Zr3PbO8 (I-42m)

The starting structure is a guess, made by putting other elements into another crystal's structure, and relaxing or resizing it with learned potentials.

Method
Our DFT code relaxed the cell in r2SCAN, with our DFT code's soft PAW datasets, plane waves to 500 eV, Gaussian smearing of 0.02 eV. That geometry also served for the hybrid HSE06 (our DFT code). A copy was also relaxed with PBEsol (our DFT code).

Computing times, on virtual CPUs of a shared AMD EPYC server
Method | k-points | One run
r2SCAN (our DFT code) | 6×6×6 | 52 s on 1 CPU
PBEsol (our DFT code) | 6×6×6 | 34 s on 1 CPU
mBJ (VASP) | 6×6×6 | not given
HISS+SOC (our DFT code) | 4×4×4 | 3.4 min on 4 CPUs
HSE06 (our DFT code) | 4×4×4 | 37 s on 2 CPUs
One run is the wall time to compute the 12-atom cell from scratch, at fixed geometry with those k-points, plus any analysis of its bands, orbitals and charges, which differs between methods.

Spin-orbit coupling is left out of the properties listed below, though the crystal holds Pb.

Structure
The crystal is tetragonal (I-42m). Its primitive cell in POSCAR format:
Zr3PbO8
1.0
-2.5716 2.5716 5.3264
2.5716 -2.5716 5.3264
2.5716 2.5716 -5.3264
O Zr Pb
8 3 1
Direct
0.1145 0.5713 0
0.4287 0.4287 0.5433
0.5713 0.1145 0
0.8855 0.8855 0.4567
0.8507 0.3456 0
0.6544 0.6544 0.5052
0.3456 0.8507 0
0.1493 0.1493 0.4948
0.5 0.5 0
0.25 0.75 0.5
0.75 0.25 0.5
0 0 0

Properties
Property | r2SCAN | HSE06 | PBEsol
Band gap (eV) | 2.67 | 3.60 | 2.17
Formation energy (eV/atom) | −3.008 | n/a | −2.819
Volume per atom (Å³) | 11.74 | n/a | 11.58
Mean static permittivity | 74.7 | n/a | 70.3
Bulk modulus (GPa) | n/a | n/a | 180

In r2SCAN the gap is nearly direct; the valence edge is mainly O p; the conduction edge is mainly O p and Pb s.

Stability
At 0 K, r2SCAN finds no imaginary vibration at the zone centre, though the machine-learned potential SevenNet-l3i5 finds a vibration that is very soft or unstable.